Relaxed crystal structures

GdCoSi2 (Cmcm), relaxed in r2SCAN:
{"group": "Cmcm", "cell": {"a": 4.053, "b": 16.216, "c": 3.978}, "sites": [["Gd", "4c", 0, 0.1084, 0.25], ["Co", "4c", 0, 0.3201, 0.25], ["Si", "4c", 0, 0.4567, 0.25], ["Si", "4c", 0, 0.7501, 0.25]]}

UCoSi2 (Cmcm), relaxed in r2SCAN:
{"group": "Cmcm", "cell": {"a": 3.995, "b": 16.349, "c": 3.931}, "sites": [["U", "4c", 0, 0.1066, 0.25], ["Co", "4c", 0, 0.3218, 0.25], ["Si", "4c", 0, 0.4581, 0.25], ["Si", "4c", 0, 0.7505, 0.25]]}

UCoSi2 (Cmcm), no spin, relaxed in r2SCAN:
{"group": "Cmcm", "cell": {"a": 3.896, "b": 16.097, "c": 3.921}, "sites": [["U", "4c", 0, 0.1065, 0.25], ["Co", "4c", 0, 0.3239, 0.25], ["Si", "4c", 0, 0.4613, 0.25], ["Si", "4c", 0, 0.75, 0.25]]}

UCoB2 (Pnma), relaxed in r2SCAN:
{"group": "Pnma", "cell": {"a": 5.686, "b": 5.217, "c": 6.052}, "sites": [["U", "4c", -0.0045, 0.25, 0.6512], ["Co", "4c", 0.1903, 0.25, 0.1684], ["B", "8d", 0.3726, 0.0845, 0.4485]]}

TiCoBe2 (R-3m), relaxed in r2SCAN:
{"group": "R-3m", "cell": {"a": 4.513, "c": 21.879}, "sites": [["Ti", "3a", 0, 0, 0], ["Ti", "6c", 0, 0, 0.1456], ["Co", "3b", 0, 0, 0.5], ["Co", "6c", 0, 0, 0.3315], ["Be", "18h", 0.4964, 0.5036, 0.0821]]}

NpCoSi2 (Cmcm), relaxed in r2SCAN:
{"group": "Cmcm", "cell": {"a": 4.001, "b": 16.338, "c": 3.986}, "sites": [["Np", "4c", 0, 0.1067, 0.25], ["Co", "4c", 0, 0.3212, 0.25], ["Si", "4c", 0, 0.4578, 0.25], ["Si", "4c", 0, 0.7508, 0.25]]}

NpCoSi2 (Cmcm), relaxed in PBE:
{"group": "Cmcm", "cell": {"a": 3.965, "b": 16.381, "c": 3.951}, "sites": [["Np", "4c", 0, 0.1065, 0.25], ["Co", "4c", 0, 0.3231, 0.25], ["Si", "4c", 0, 0.4592, 0.25], ["Si", "4c", 0, 0.7508, 0.25]]}

NpCoGe2 (Cmcm), relaxed in r2SCAN:
{"group": "Cmcm", "cell": {"a": 4.099, "b": 16.67, "c": 4.169}, "sites": [["Np", "4c", 0, 0.1091, 0.25], ["Co", "4c", 0, 0.3202, 0.25], ["Ge", "4c", 0, 0.4565, 0.25], ["Ge", "4c", 0, 0.7491, 0.25]]}
